Relaxed structures from a DFT study of the I2 stacking fault on (0001) in a random wurtzite Ga0.917In0.083N alloy

They can include metastable forms and reference structures, such as a clean host or a free molecule. Learned potentials proposed many of the starting structures, and made any amorphous part.

The alloy (Ga66In6N72), relaxed in r2SCAN:
144
Lattice="9.6423 -5.567 0 0 11.134 0 0 1.8557 15.6965" pbc="T T T"
Ga 6.409 -1.903 0.316
In 8.024 0.912 0.273
Ga 0.017 3.669 0.329
Ga 6.399 3.738 0.321
Ga 1.681 6.497 0.284
Ga 4.825 6.505 0.336
Ga 8.027 6.492 0.329
Ga 0.033 9.339 0.309
Ga 3.225 9.284 0.316
Ga 1.6 0.922 0.354
Ga 4.788 0.922 0.367
Ga 3.211 3.726 0.359
N 1.752 6.433 2.22
N 6.395 -1.879 2.276
N 1.613 0.94 2.301
N 4.796 0.913 2.319
N 0 3.715 2.312
N 3.241 3.698 2.307
N 6.43 3.707 2.297
N 4.845 6.492 2.295
N 8.017 6.511 2.289
N 3.212 9.274 2.282
N 0.005 9.429 2.252
N 7.904 0.863 2.375
Ga 9.641 -3.735 2.916
Ga 7.982 -0.963 2.942
Ga 4.811 -0.935 2.942
Ga 3.207 1.855 2.944
Ga 1.652 4.631 2.914
Ga 4.829 4.645 2.938
Ga 8.021 4.666 2.944
Ga 3.259 7.422 2.938
Ga 6.424 7.425 2.939
Ga 1.63 10.237 2.939
Ga 6.373 1.855 2.97
In 0.027 7.424 2.951
N 0.004 1.712 4.849
N 4.79 -0.92 4.901
N 7.903 -0.867 4.879
N 3.2 1.855 4.91
N 6.394 1.862 4.923
N 8.033 4.609 4.931
N 1.729 4.717 4.853
N 4.834 4.652 4.897
N 3.232 7.439 4.906
N 6.421 7.436 4.9
N 1.624 10.181 4.896
N 0.008 7.397 5.067
Ga 1.613 0.888 5.55
Ga 3.238 3.713 5.536
Ga 6.401 3.699 5.538
Ga 4.827 6.497 5.547
Ga 8.018 6.487 5.523
Ga 6.38 -1.839 5.553
Ga 4.799 0.926 5.558
Ga 7.992 0.943 5.583
In 0.002 3.711 5.561
Ga 1.657 6.506 5.597
Ga 0.033 9.269 5.566
Ga 3.219 9.276 5.557
N 6.416 -1.802 7.508
N 1.59 0.917 7.519
N 4.793 0.92 7.521
N 8.029 0.932 7.546
N 6.293 3.64 7.481
N 3.167 3.694 7.494
N 4.829 6.494 7.515
N 8.026 6.642 7.466
N 0.15 9.203 7.497
N 3.244 9.276 7.52
N 1.647 6.467 7.552
N 9.64 -1.832 7.683
Ga 4.754 4.624 8.129
In 8.046 4.627 8.149
Ga 6.412 7.492 8.129
Ga 4.816 -0.912 8.171
Ga 8.016 -0.909 8.212
Ga 6.402 1.827 8.166
Ga 0.001 1.866 8.193
Ga 3.193 1.852 8.152
Ga 1.62 4.638 8.214
Ga 0.032 7.385 8.168
Ga 3.233 7.43 8.166
Ga 1.655 10.201 8.18
N 9.618 -3.738 10.145
N 4.815 -0.889 10.135
N 3.188 1.845 10.121
N 6.446 1.852 10.128
N 4.686 4.571 10.078
N 0.027 7.398 10.145
N 3.227 7.447 10.121
N 6.423 7.58 10.076
N 1.635 10.207 10.145
N 8.034 -0.902 10.168
N 1.601 4.631 10.169
N 8.158 4.554 10.262
Ga 4.813 2.741 10.737
Ga 8.043 -2.752 10.788
Ga 3.216 0.013 10.789
Ga 6.425 0.004 10.792
Ga 8.068 2.723 10.834
Ga 1.579 2.765 10.765
Ga 0.009 5.557 10.796
Ga 3.182 5.599 10.765
In 6.399 5.589 10.804
Ga 1.618 8.354 10.779
Ga 4.808 8.404 10.777
Ga 0.049 11.129 10.829
N 6.437 -0.027 12.749
N 1.486 2.71 12.705
N 4.94 2.706 12.678
N 3.221 5.722 12.708
N 1.617 8.373 12.745
N 4.828 8.378 12.742
N 8.014 -2.796 12.756
N 3.221 0.014 12.755
N 8.063 2.754 12.818
N 0.019 5.547 12.756
N 9.64 5.567 12.783
N 6.412 5.584 12.92
Ga 6.427 -1.865 13.404
Ga 9.611 -1.875 13.409
Ga 1.602 0.91 13.411
Ga 4.851 0.903 13.401
Ga 8.045 0.87 13.393
In 3.218 3.717 13.395
Ga 6.434 3.702 13.408
Ga 1.594 6.528 13.398
Ga 8.043 6.501 13.441
Ga 4.811 6.556 13.447
Ga 0.031 9.293 13.398
Ga 3.227 9.296 13.391
N 8.038 0.751 15.328
N 6.278 3.778 15.34
N 3.258 9.299 15.348
N 6.422 -1.886 15.365
N 4.832 0.935 15.37
N 1.642 0.955 15.366
N 0.005 3.679 15.378
N 1.603 6.489 15.365
N 4.789 6.525 15.402
N 8.035 6.497 15.394
N 0.14 9.36 15.35
N 3.191 3.722 15.514

The alloy (Ga66In6N72), relaxed in r2SCAN:
144
Lattice="9.6423 -5.567 0 0 11.134 0 1.6071 -0.9278 15.6966" pbc="T T T"
Ga 6.411 -1.901 0.315
Ga 9.659 -1.893 0.329
Ga 3.22 -1.846 0.316
In 8.027 0.913 0.278
Ga 6.398 3.738 0.321
Ga 1.677 6.499 0.285
Ga 4.825 6.503 0.334
Ga 8.029 6.492 0.328
Ga 0.031 9.339 0.309
Ga 1.6 0.92 0.354
Ga 4.787 0.92 0.368
Ga 3.212 3.727 0.358
N 1.749 6.432 2.221
N 8.018 -4.623 2.288
N 6.397 -1.878 2.275
N 9.642 -1.849 2.313
N 1.614 0.938 2.301
N 4.794 0.911 2.322
N 3.242 3.698 2.305
N 6.43 3.707 2.297
N 9.647 3.862 2.253
N 4.846 6.49 2.293
N 3.209 9.276 2.282
N 7.905 0.862 2.38
Ga 6.424 -3.709 2.936
Ga 9.642 -3.734 2.911
Ga 7.981 -0.965 2.948
Ga 1.628 -0.897 2.943
Ga 4.811 -0.939 2.942
Ga 3.206 1.857 2.944
Ga 1.655 4.629 2.915
Ga 4.829 4.645 2.939
Ga 8.02 4.668 2.943
Ga 3.26 7.422 2.933
Ga 6.372 1.855 2.97
In 9.669 1.858 2.956
N 9.65 -3.853 4.844
N 6.422 -3.698 4.896
N 4.791 -0.931 4.901
N 7.902 -0.874 4.887
N 3.198 1.859 4.91
N 6.391 1.859 4.923
N 8.03 4.614 4.931
N 1.738 4.711 4.854
N 4.836 4.653 4.897
N 3.237 7.436 4.899
N 1.621 10.179 4.901
N 9.652 1.826 5.073
Ga 1.612 0.89 5.55
Ga 4.791 0.916 5.545
Ga 6.401 3.697 5.536
Ga 4.831 6.499 5.547
Ga 8.021 6.498 5.519
In 9.651 -1.856 5.563
Ga 6.379 -1.849 5.565
Ga 7.988 0.939 5.583
Ga 3.249 3.715 5.551
Ga 9.666 3.702 5.567
Ga 1.667 6.501 5.587
Ga 3.215 9.269 5.558
N 8.039 -4.459 7.457
N 6.416 -1.819 7.529
N 1.59 0.919 7.519
N 4.772 0.896 7.499
N 8.02 0.928 7.548
N 6.296 3.634 7.478
N 9.763 3.637 7.501
N 3.196 3.701 7.519
N 1.665 6.458 7.536
N 4.838 6.499 7.513
N 3.229 9.263 7.522
N 9.66 -1.823 7.683
Ga 6.365 1.81 8.138
Ga 9.69 1.8 8.134
In 8.027 4.668 8.137
Ga 6.416 -3.662 8.162
Ga 9.659 -3.687 8.206
Ga 1.637 -0.939 8.167
Ga 4.805 -0.93 8.168
Ga 8.026 -0.917 8.205
Ga 3.197 1.849 8.154
Ga 1.639 4.64 8.226
Ga 4.787 4.644 8.154
Ga 3.238 7.42 8.177
N 6.422 -3.676 10.13
N 4.795 -0.939 10.133
N 3.194 1.847 10.123
N 6.29 1.778 10.084
N 9.77 1.764 10.089
N 4.828 4.665 10.115
N 3.243 7.424 10.141
N 1.585 10.196 10.124
N 9.657 -3.702 10.165
N 8.047 -0.93 10.156
N 1.649 4.624 10.183
N 8.03 4.792 10.246
Ga 4.781 2.811 10.745
Ga 9.669 -5.533 10.832
Ga 4.822 -2.772 10.789
Ga 8.039 -2.787 10.786
Ga 3.184 -0.011 10.755
Ga 6.415 -0.046 10.756
Ga 9.676 -0.04 10.807
Ga 1.621 2.775 10.797
In 8.031 2.756 10.798
Ga 3.234 5.579 10.797
Ga 6.398 5.626 10.813
Ga 1.639 8.343 10.773
N 8.045 -2.811 12.745
N 3.088 -0.064 12.696
N 6.542 -0.077 12.693
N 4.822 2.94 12.693
N 1.587 8.35 12.74
N 4.823 -2.767 12.755
N 9.666 -0.012 12.795
N 1.629 2.769 12.756
N 3.226 5.599 12.757
N 6.42 5.605 12.77
N 9.633 5.564 12.79
N 8.023 2.789 12.917
Ga 6.455 -1.882 13.402
Ga 9.652 -1.902 13.38
Ga 1.582 0.919 13.423
In 4.82 0.938 13.396
Ga 8.038 0.915 13.417
Ga 9.648 3.718 13.44
Ga 3.203 3.75 13.398
Ga 6.418 3.769 13.436
Ga 1.634 6.517 13.389
Ga 4.828 6.521 13.41
Ga 8.034 6.489 13.412
Ga 3.196 9.263 13.391
N 9.645 -2.027 15.318
N 7.886 0.992 15.347
N 1.744 6.58 15.343
N 6.437 -1.851 15.371
N 3.243 -1.829 15.352
N 1.616 0.9 15.388
N 3.212 3.707 15.364
N 6.398 3.739 15.395
N 9.642 3.712 15.393
N 4.862 6.519 15.362
N 8.03 6.466 15.371
N 4.798 0.938 15.514

The alloy (Ga66In6N72), relaxed in r2SCAN:
144
Lattice="9.6423 -5.567 0 0 11.134 0 -1.6071 -0.9278 15.6976" pbc="T T T"
Ga 8.025 -4.643 0.328
Ga 6.409 -1.899 0.315
Ga 3.223 -1.85 0.314
In 8.021 0.912 0.276
Ga 0.015 3.672 0.328
Ga 6.398 3.739 0.321
Ga 1.679 6.495 0.284
Ga 4.823 6.503 0.334
Ga 0.028 9.337 0.307
Ga 1.598 0.919 0.354
Ga 4.789 0.92 0.369
Ga 3.212 3.727 0.361
N 1.751 6.432 2.22
N 8.017 -4.624 2.286
N 3.212 -1.858 2.281
N 6.396 -1.878 2.274
N 1.613 0.939 2.303
N 4.797 0.911 2.322
N 0 3.717 2.311
N 3.242 3.699 2.309
N 6.429 3.706 2.296
N 4.845 6.491 2.293
N 0.002 9.43 2.25
N 7.904 0.862 2.377
Ga 6.425 -3.708 2.935
Ga 7.981 -0.965 2.944
Ga 1.628 -0.899 2.937
Ga 4.812 -0.937 2.946
Ga -0.003 1.833 2.911
Ga 3.208 1.856 2.945
Ga 1.654 4.63 2.918
Ga 4.829 4.646 2.94
Ga 8.019 4.667 2.943
In 0.027 7.425 2.949
Ga 3.259 7.423 2.934
Ga 6.373 1.855 2.972
N 0.001 1.714 4.843
N 6.425 -3.698 4.894
N 1.621 -0.957 4.894
N 4.795 -0.925 4.907
N 7.904 -0.875 4.881
N 3.201 1.858 4.915
N 6.396 1.859 4.924
N 8.029 4.611 4.929
N 1.734 4.717 4.859
N 4.837 4.656 4.898
N 3.232 7.442 4.899
N 0.009 7.399 5.064
Ga 8.018 -4.645 5.524
Ga 1.607 0.886 5.537
Ga 3.248 3.719 5.547
Ga 6.4 3.697 5.539
Ga 4.829 6.507 5.539
Ga 3.217 -1.858 5.559
Ga 6.384 -1.849 5.564
Ga 4.801 0.922 5.558
Ga 7.997 0.936 5.576
In 0.006 3.709 5.564
Ga 1.659 6.511 5.593
Ga 0.024 9.271 5.567
N 8.032 -4.487 7.467
N 3.237 -1.854 7.524
N 6.427 -1.825 7.526
N 1.579 0.912 7.497
N 4.795 0.911 7.523
N 8.041 0.914 7.533
N 6.286 3.63 7.481
N 3.192 3.707 7.516
N 1.649 6.479 7.546
N 4.83 6.52 7.498
N 0.124 9.21 7.5
N 0.014 3.734 7.687
Ga 3.179 1.842 8.126
Ga 6.416 1.807 8.15
Ga 4.781 4.669 8.134
Ga 6.418 -3.667 8.162
Ga 1.639 -0.935 8.169
Ga 4.826 -0.925 8.168
Ga 8.027 -0.921 8.218
Ga 0.009 1.867 8.198
In 8.019 4.639 8.16
Ga 1.632 4.652 8.209
Ga 0.03 7.387 8.162
Ga 3.23 7.436 8.174
N 6.437 -3.689 10.133
N 1.585 -0.941 10.135
N 4.841 -0.929 10.128
N 3.079 1.783 10.075
N 6.544 1.772 10.099
N 4.814 4.799 10.08
N 0.02 7.415 10.137
N 3.214 7.46 10.135
N 8.05 -0.944 10.178
N -0.018 1.829 10.158
N 1.627 4.662 10.155
N 8.004 4.624 10.277
Ga 3.21 -0.042 10.743
Ga 4.826 -2.778 10.779
Ga 8.043 -2.794 10.792
Ga -0.017 -0.019 10.804
Ga 6.452 -0.034 10.812
Ga 1.572 2.804 10.763
In 4.81 2.795 10.768
Ga 8.064 2.755 10.811
Ga 0.011 5.569 10.793
Ga 3.206 5.622 10.791
Ga 6.419 5.612 10.817
Ga 1.605 8.355 10.783
N 4.833 -2.807 12.739
N -0.112 -0.068 12.737
N 3.336 -0.076 12.681
N 1.613 2.933 12.706
N 8.054 -2.803 12.753
N 6.452 -0.012 12.798
N 8.019 2.769 12.77
N 0.01 5.589 12.755
N 3.223 5.6 12.752
N 6.399 5.568 12.778
N 1.611 8.362 12.752
N 4.81 2.799 12.892
Ga 8.004 -4.654 13.419
Ga 3.243 -1.881 13.395
Ga 6.438 -1.903 13.38
In 1.621 0.936 13.411
Ga 4.827 0.924 13.405
Ga 8.065 0.938 13.403
Ga -0.011 3.742 13.399
Ga 6.433 3.719 13.435
Ga 3.208 3.77 13.436
Ga 1.619 6.512 13.397
Ga 4.816 6.496 13.417
Ga -0.014 9.254 13.406
N 6.429 -2.028 15.318
N 4.669 0.996 15.337
N 8.039 -4.67 15.386
N 0.03 -1.833 15.363
N 3.223 -1.849 15.366
N -0.004 3.703 15.366
N 3.183 3.74 15.395
N 6.425 3.712 15.389
N 1.649 6.515 15.353
N 4.812 6.468 15.373
N -1.471 6.573 15.354
N 1.585 0.938 15.526

The alloy (Ga66In6N72), relaxed in r2SCAN:
144
Lattice="9.6423 -5.567 0 0 11.134 0 1.6071 0.9278 15.6963" pbc="T T T"
Ga 6.414 -1.893 0.312
Ga 9.658 -1.895 0.322
In 8.034 0.915 0.284
Ga 6.404 3.74 0.334
Ga 9.67 3.773 0.297
Ga 1.686 6.495 0.282
Ga 4.83 6.508 0.336
Ga 8.026 6.488 0.321
Ga 3.224 9.286 0.312
Ga 1.592 0.916 0.357
Ga 4.798 0.926 0.364
Ga 3.219 3.729 0.358
N 9.645 3.865 2.243
N 1.753 6.433 2.216
N 6.398 -1.876 2.271
N 9.643 -1.85 2.307
N 1.611 0.938 2.302
N 4.802 0.914 2.32
N 3.246 3.701 2.308
N 6.433 3.709 2.305
N 4.847 6.492 2.294
N 8.019 6.509 2.283
N 3.212 9.276 2.279
N 7.907 0.865 2.383
Ga 9.641 -3.734 2.91
Ga 7.982 -0.963 2.944
Ga 4.813 -0.936 2.94
Ga 3.208 1.856 2.937
In 9.674 1.861 2.947
Ga 1.655 4.631 2.912
Ga 4.831 4.647 2.944
Ga 8.022 4.668 2.948
Ga 3.26 7.423 2.933
Ga 6.426 7.427 2.931
Ga 1.629 10.237 2.936
Ga 6.375 1.857 2.977
N 9.649 -3.855 4.842
N 4.792 -0.929 4.9
N 7.899 -0.873 4.88
N 3.199 1.856 4.906
N 6.392 1.863 4.931
N 8.031 4.612 4.936
N 1.731 4.717 4.852
N 4.836 4.652 4.905
N 3.231 7.437 4.898
N 6.422 7.434 4.89
N 1.624 10.181 4.893
N 9.65 1.831 5.061
Ga 1.614 0.889 5.548
Ga 3.239 3.713 5.54
Ga 4.828 6.503 5.544
Ga 8.02 6.496 5.517
Ga 6.381 -1.852 5.56
In 9.645 -1.857 5.555
Ga 4.793 0.917 5.55
Ga 7.994 0.938 5.576
Ga 6.4 3.699 5.551
Ga 9.676 3.703 5.562
Ga 1.656 6.508 5.591
Ga 3.215 9.271 5.552
N 6.419 -1.833 7.521
N 1.595 0.92 7.52
N 4.78 0.897 7.509
N 8.031 0.921 7.535
N 6.292 3.638 7.508
N 9.789 3.64 7.492
N 3.169 3.699 7.503
N 1.64 6.475 7.545
N 4.827 6.507 7.507
N 8.037 6.667 7.455
N 3.234 9.264 7.513
N 9.642 -1.829 7.672
Ga 6.389 1.794 8.141
Ga 4.746 4.651 8.133
In 8.057 4.66 8.126
Ga 9.657 -3.689 8.201
Ga 4.813 -0.942 8.159
Ga 8.014 -0.921 8.207
Ga 9.667 1.825 8.163
Ga 3.2 1.853 8.159
Ga 1.61 4.65 8.206
Ga 3.223 7.425 8.176
Ga 6.417 7.459 8.166
Ga 1.657 10.2 8.178
N 4.82 -0.976 10.111
N 6.418 1.703 10.084
N 3.216 1.859 10.132
N 9.635 1.863 10.138
N 1.567 4.665 10.149
N 4.669 4.718 10.077
N 3.196 7.436 10.137
N 6.431 7.411 10.138
N 1.647 10.213 10.141
N 9.665 -3.703 10.156
N 8.024 -0.946 10.161
N 8.188 4.726 10.228
Ga 4.802 0.86 10.745
In 6.413 3.717 10.748
Ga 6.425 -1.867 10.786
Ga 9.633 -1.856 10.774
Ga 1.616 0.926 10.789
Ga 8.044 0.902 10.782
Ga 3.145 3.726 10.76
Ga 9.707 3.712 10.813
Ga 1.599 6.508 10.787
Ga 4.796 6.523 10.78
Ga 8.063 6.543 10.826
Ga 3.227 9.272 10.777
N 6.443 -1.872 12.747
N 9.619 -1.868 12.732
N 4.827 0.782 12.689
N 3.077 3.779 12.704
N 3.236 9.262 12.733
N 1.614 0.922 12.757
N 8.038 0.94 12.755
N 9.684 3.711 12.779
N 6.528 3.802 12.846
N 1.591 6.517 12.757
N 4.819 6.496 12.752
N 8.051 6.523 12.781
Ga 8.038 -2.777 13.411
Ga 3.211 -0.035 13.387
Ga 6.449 -0.027 13.392
Ga 9.643 -0.027 13.365
Ga 1.562 2.779 13.399
In 4.792 2.769 13.431
Ga 8.062 2.804 13.404
Ga 3.19 5.592 13.391
Ga 6.445 5.624 13.439
Ga 9.644 5.569 13.404
Ga 1.647 8.364 13.392
Ga 4.84 8.355 13.389
N 9.647 -0.162 15.308
N 3.245 0.023 15.349
N 7.907 2.857 15.342
N 1.752 8.43 15.344
N 4.868 8.37 15.347
N 8.032 -2.803 15.369
N 6.437 0.01 15.365
N 1.608 2.753 15.372
N 3.216 5.557 15.36
N 6.411 5.6 15.4
N 9.633 5.565 15.366
N 4.794 2.789 15.543

The alloy (Ga66In6N72), relaxed in r2SCAN:
144
Lattice="9.6423 -5.567 0 0 11.134 0 -1.6071 0.9278 15.6959" pbc="T T T"
Ga 8.028 -4.636 0.335
Ga 3.223 -1.853 0.317
Ga 6.412 -1.898 0.307
Ga 1.595 0.923 0.348
In 8.018 0.923 0.273
Ga 0.015 3.682 0.328
Ga 3.22 3.726 0.345
Ga 6.4 3.739 0.332
Ga 1.691 6.492 0.295
Ga 4.836 6.494 0.322
Ga 0.029 9.342 0.308
Ga 4.781 0.919 0.366
N 1.754 6.43 2.227
N 8.019 -4.62 2.292
N 6.396 -1.878 2.268
N 1.613 0.941 2.297
N 4.794 0.912 2.319
N -0.001 3.721 2.311
N 3.246 3.7 2.298
N 6.43 3.707 2.302
N 4.849 6.486 2.285
N 3.21 9.274 2.282
N 0.002 9.433 2.252
N 7.9 0.865 2.375
Ga 6.424 -3.708 2.932
Ga 7.979 -0.962 2.943
Ga 1.629 -0.895 2.938
Ga 4.811 -0.937 2.938
Ga 0 1.836 2.911
Ga 3.206 1.857 2.939
Ga 1.656 4.628 2.914
Ga 4.829 4.644 2.943
Ga 8.02 4.669 2.946
In 0.027 7.425 2.944
Ga 3.263 7.42 2.932
Ga 6.37 1.855 2.973
N 0.008 1.713 4.844
N 6.422 -3.699 4.891
N 4.792 -0.928 4.898
N 7.898 -0.873 4.88
N 3.199 1.857 4.907
N 6.391 1.862 4.925
N 8.03 4.612 4.932
N 1.733 4.715 4.854
N 4.836 4.652 4.902
N 3.233 7.436 4.896
N 1.624 10.182 4.896
N 0.008 7.397 5.06
Ga 4.794 0.918 5.549
Ga 3.241 3.714 5.542
Ga 6.402 3.698 5.546
Ga 4.828 6.504 5.542
Ga 8.021 6.494 5.518
Ga 6.377 -1.85 5.56
Ga 1.613 0.89 5.55
Ga 7.992 0.941 5.574
In 0.003 3.711 5.557
Ga 1.657 6.508 5.591
Ga 0.029 9.269 5.561
Ga 3.218 9.27 5.551
N 8.039 -4.472 7.458
N 3.239 -1.871 7.511
N 6.411 -1.829 7.522
N 1.594 0.92 7.522
N 4.781 0.9 7.508
N 8.027 0.926 7.532
N 6.297 3.636 7.497
N 3.175 3.701 7.505
N 1.642 6.473 7.547
N 4.829 6.509 7.502
N 0.137 9.206 7.49
N 0 3.741 7.677
Ga 6.387 1.8 8.147
Ga 4.763 4.653 8.123
In 8.049 4.656 8.145
Ga 6.419 -3.674 8.161
Ga 1.656 -0.943 8.163
Ga 4.809 -0.933 8.171
Ga 8.007 -0.915 8.197
Ga 0.012 1.879 8.203
Ga 3.202 1.853 8.156
Ga 1.617 4.647 8.212
Ga 0.024 7.389 8.161
Ga 3.226 7.424 8.177
N 6.438 -3.717 10.13
N 4.81 -0.951 10.134
N 1.644 -0.943 10.115
N 8.008 -0.934 10.143
N 6.414 1.712 10.09
N 3.213 1.861 10.126
N 4.708 4.725 10.057
N -0.004 7.418 10.136
N 3.203 7.435 10.139
N 0.02 1.867 10.163
N 1.585 4.652 10.165
N 8.172 4.716 10.252
Ga 3.195 3.732 10.742
Ga 8.06 -4.591 10.832
Ga 6.417 -1.864 10.775
Ga 1.616 0.899 10.753
Ga 4.796 0.892 10.777
Ga 8.04 0.906 10.781
Ga -0.03 3.731 10.759
In 6.407 3.705 10.815
Ga 1.606 6.5 10.79
Ga 4.809 6.525 10.772
Ga 0.065 9.268 10.802
Ga 3.222 9.27 10.785
N 6.404 -1.87 12.729
N 1.619 0.783 12.695
N -0.137 3.789 12.706
N 3.328 3.795 12.674
N 4.844 6.503 12.742
N 3.235 9.256 12.748
N 8.04 -4.626 12.792
N 4.816 0.932 12.751
N 8.017 0.955 12.754
N 1.608 6.496 12.757
N 0.035 9.256 12.757
N 6.45 3.712 12.941
Ga 7.995 -2.77 13.415
Ga 3.231 -0.036 13.399
Ga 6.425 -0.027 13.36
In 1.601 2.787 13.388
Ga 4.809 2.793 13.408
Ga 8.086 2.794 13.423
Ga -0.024 5.597 13.395
Ga 3.237 5.599 13.389
Ga 6.431 5.588 13.445
Ga 1.636 8.347 13.402
Ga 4.827 8.341 13.396
Ga 0.001 11.103 13.393
N 6.43 -0.158 15.304
N 4.659 2.856 15.339
N 8.036 -2.802 15.383
N 0.032 0.023 15.355
N 3.221 0.004 15.368
N 0.002 5.561 15.363
N 3.2 5.585 15.361
N 6.418 5.579 15.397
N 4.822 8.324 15.358
N -1.456 8.426 15.372
N 1.66 8.365 15.356
N 1.581 2.792 15.508

The alloy (Ga66In6N72), relaxed in r2SCAN:
144
Lattice="9.6423 -5.567 0 0 11.134 0 0 -1.8557 15.6978" pbc="T T T"
Ga 8.028 -4.645 0.33
Ga 3.229 -1.852 0.317
Ga 6.413 -1.887 0.326
Ga 1.597 0.92 0.348
Ga 4.794 0.93 0.35
In 8.018 0.935 0.267
Ga 0.01 3.677 0.327
Ga 6.401 3.74 0.33
Ga 1.68 6.497 0.276
Ga 4.826 6.498 0.331
Ga 0.038 9.337 0.31
Ga 3.206 3.723 0.361
N 1.751 6.432 2.212
N 8.019 -4.626 2.29
N 3.213 -1.861 2.282
N 6.396 -1.875 2.28
N 9.64 -1.85 2.31
N 1.614 0.939 2.296
N 4.8 0.915 2.309
N 3.24 3.696 2.307
N 6.431 3.705 2.3
N 4.845 6.486 2.291
N 0.007 9.428 2.252
N 7.902 0.867 2.37
Ga 6.423 -3.709 2.931
Ga 7.98 -0.96 2.941
Ga 1.631 -0.897 2.938
Ga 4.812 -0.934 2.94
Ga 0 1.832 2.911
Ga 3.208 1.854 2.939
Ga 1.652 4.63 2.911
Ga 4.828 4.642 2.94
Ga 8.023 4.665 2.946
In 0.028 7.423 2.946
Ga 3.259 7.42 2.933
Ga 6.372 1.855 2.975
N 0.007 1.713 4.844
N 1.732 4.717 4.849
N 6.421 -3.699 4.891
N 1.625 -0.952 4.895
N 4.792 -0.926 4.901
N 7.899 -0.871 4.878
N 3.199 1.856 4.907
N 6.392 1.862 4.928
N 8.031 4.611 4.932
N 4.835 4.651 4.899
N 3.232 7.436 4.9
N 0.009 7.398 5.061
Ga 8.019 -4.641 5.516
Ga 3.241 3.714 5.539
Ga 6.4 3.7 5.545
Ga 4.829 6.5 5.542
Ga 3.217 -1.862 5.554
Ga 6.38 -1.849 5.56
Ga 1.613 0.889 5.55
Ga 4.794 0.918 5.552
Ga 7.996 0.939 5.574
In 0.004 3.713 5.553
Ga 1.656 6.506 5.592
Ga 0.032 9.27 5.562
N 8.033 -4.474 7.454
N 3.237 -1.868 7.516
N 6.416 -1.828 7.525
N 1.59 0.921 7.522
N 4.782 0.902 7.511
N 8.036 0.92 7.53
N 6.293 3.64 7.496
N 3.174 3.7 7.501
N 1.641 6.467 7.546
N 4.831 6.5 7.503
N 0.143 9.208 7.493
N 0.002 3.744 7.671
Ga 6.398 1.801 8.131
Ga 4.754 4.645 8.14
In 8.049 4.654 8.139
Ga 6.415 -3.672 8.161
Ga 1.654 -0.935 8.178
Ga 4.813 -0.933 8.169
Ga 8.015 -0.918 8.209
Ga 0.004 1.884 8.191
Ga 3.197 1.856 8.154
Ga 1.619 4.642 8.217
Ga 0.029 7.39 8.161
Ga 3.228 7.419 8.162
N 6.427 -3.712 10.132
N 9.636 -3.689 10.14
N 1.641 -0.922 10.144
N 4.814 -0.949 10.134
N 6.441 1.715 10.063
N 3.204 1.86 10.124
N 4.687 4.706 10.085
N 0.008 7.425 10.136
N 3.209 7.422 10.112
N 8.025 -0.941 10.165
N 1.59 4.645 10.17
N 8.17 4.71 10.244
Ga 4.815 0.911 10.73
Ga 8.049 -4.597 10.814
Ga 3.225 -1.884 10.758
Ga 6.42 -1.857 10.789
Ga 9.633 -1.848 10.787
Ga 1.583 0.94 10.757
Ga 8.056 0.906 10.778
Ga 3.175 3.708 10.792
In 6.408 3.696 10.812
Ga 1.618 6.498 10.775
Ga 4.805 6.518 10.772
Ga 0.061 9.272 10.818
N 3.231 -2 12.7
N 1.471 0.998 12.701
N 4.925 1.023 12.666
N 1.631 6.482 12.731
N 4.843 6.474 12.741
N 8.01 -4.639 12.762
N 6.427 -1.848 12.757
N 9.62 -1.832 12.761
N 8.063 0.941 12.752
N 3.209 3.704 12.761
N 0.024 9.266 12.784
N 6.441 3.718 12.93
Ga 9.603 -5.57 13.406
Ga 4.845 -2.816 13.4
Ga 8.031 -2.8 13.383
In 3.211 0.003 13.39
Ga 6.436 0.032 13.353
Ga 1.574 2.808 13.397
Ga 4.818 2.805 13.444
Ga 8.058 2.777 13.443
Ga 0.032 5.588 13.375
Ga 3.234 5.567 13.384
Ga 6.431 5.579 13.443
Ga 1.621 8.314 13.402
N 8.035 -2.934 15.322
N 6.28 0.088 15.297
N 3.261 5.585 15.344
N 0.14 5.652 15.333
N 1.646 -2.762 15.361
N 4.832 -2.775 15.37
N 0.001 -0.027 15.378
N 1.601 2.775 15.364
N 4.789 2.796 15.401
N 8.038 2.775 15.397
N 6.424 5.555 15.396
N 3.189 0.01 15.511
